Relaxed crystal structures

ScAs (P63/mmc), relaxed in PBEsol:
{"group": "P6_3/mmc", "cell": {"a": 3.811, "c": 12.802}, "sites": [["Sc", "4f", "1/3", "2/3", 0.6215], ["As", "2a", 0, 0, 0], ["As", "2c", "1/3", "2/3", 0.25]]}

ScAs (P63/mmc), relaxed in r2SCAN:
{"group": "P6_3/mmc", "cell": {"a": 3.863, "c": 19.241}, "sites": [["Sc", "2a", 0, 0, 0], ["Sc", "4f", "1/3", "2/3", 0.8362], ["As", "2b", 0, 0, 0.25], ["As", "4f", "1/3", "2/3", 0.0825]]}

Sc4As3Se (P-3m1), relaxed in r2SCAN:
{"group": "P-3m1", "cell": {"a": 3.86, "c": 12.897}, "sites": [["Sc", "2d", "1/3", "2/3", 0.8728], ["Sc", "2d", "1/3", "2/3", 0.6199], ["Se", "1a", 0, 0, 0], ["As", "1b", 0, 0, 0.5], ["As", "2d", "1/3", "2/3", 0.2496]]}

Sc4AsSe3 (P-3m1), relaxed in r2SCAN:
{"group": "P-3m1", "cell": {"a": 3.83, "c": 12.903}, "sites": [["Sc", "2d", "1/3", "2/3", 0.8845], ["Sc", "2d", "1/3", "2/3", 0.6179], ["As", "1a", 0, 0, 0], ["Se", "1b", 0, 0, 0.5], ["Se", "2d", "1/3", "2/3", 0.251]]}

Sc4As3Se (P-6m2), relaxed in r2SCAN:
{"group": "P-6m2", "cell": {"a": 3.859, "c": 12.875}, "sites": [["Sc", "2i", "2/3", "1/3", 0.1344], ["Sc", "2h", "1/3", "2/3", 0.3725], ["Se", "1c", "1/3", "2/3", 0], ["As", "1f", "2/3", "1/3", 0.5], ["As", "2g", 0, 0, 0.2494]]}

Sc4As3Se (P-6m2), relaxed in PBEsol:
{"group": "P-6m2", "cell": {"a": 3.812, "c": 12.749}, "sites": [["Sc", "2i", "2/3", "1/3", 0.1334], ["Sc", "2h", "1/3", "2/3", 0.372], ["Se", "1c", "1/3", "2/3", 0], ["As", "1f", "2/3", "1/3", 0.5], ["As", "2g", 0, 0, 0.2495]]}

Sc6As5Se (R3m), relaxed in r2SCAN:
{"group": "R3m", "cell": {"a": 3.868, "c": 57.476}, "sites": [["Se", "3a", 0, 0, 0], ["Sc", "3a", 0, 0, 0.6965], ["Sc", "3a", 0, 0, 0.7532], ["Sc", "3a", 0, 0, 0.474], ["Sc", "3a", 0, 0, 0.1951], ["Sc", "3a", 0, 0, 0.9161], ["Sc", "3a", 0, 0, 0.6364], ["As", "3a", 0, 0, 0.39], ["As", "3a", 0, 0, 0.1127], ["As", "3a", 0, 0, 0.8344], ["As", "3a", 0, 0, 0.556], ["As", "3a", 0, 0, 0.2777]]}

Sc5As3Se2 (P-3m1), relaxed in r2SCAN:
{"group": "P-3m1", "cell": {"a": 3.864, "c": 15.95}, "sites": [["Sc", "1a", 0, 0, 0], ["Sc", "2c", 0, 0, 0.2107], ["Sc", "2d", "1/3", "2/3", 0.4033], ["Se", "2d", "1/3", "2/3", 0.1013], ["As", "2d", "1/3", "2/3", 0.698], ["As", "1b", 0, 0, 0.5]]}

Sc5As4Se (R3m), relaxed in r2SCAN:
{"group": "R3m", "cell": {"a": 3.861, "c": 48.105}, "sites": [["Sc", "3a", 0, 0, 0.6974], ["Sc", "3a", 0, 0, 0.7697], ["Sc", "3a", 0, 0, 0.5003], ["Sc", "3a", 0, 0, 0.2316], ["Sc", "3a", 0, 0, 0.3001], ["As", "3a", 0, 0, 0.0001], ["As", "3a", 0, 0, 0.1335], ["As", "3a", 0, 0, 0.866], ["As", "3a", 0, 0, 0.5997], ["Se", "3a", 0, 0, 0.4002]]}

Sc6As5Se (P-6m2), relaxed in r2SCAN:
{"group": "P-6m2", "cell": {"a": 3.865, "c": 19.177}, "sites": [["Sc", "2i", "2/3", "1/3", 0.0907], ["Sc", "2g", 0, 0, 0.2511], ["Sc", "2h", "1/3", "2/3", 0.4137], ["Se", "1a", 0, 0, 0], ["As", "2h", "1/3", "2/3", 0.167], ["As", "2i", "2/3", "1/3", 0.3321], ["As", "1b", 0, 0, 0.5]]}

Sc4As3Se (I4/mmm), relaxed in r2SCAN:
{"group": "I4/mmm", "cell": {"a": 5.465, "c": 10.948}, "sites": [["Sc", "4c", 0, 0.5, 0], ["Sc", "4e", 0, 0, 0.2552], ["Se", "2a", 0, 0, 0], ["As", "2b", 0, 0, 0.5], ["As", "4d", 0, 0.5, 0.25]]}
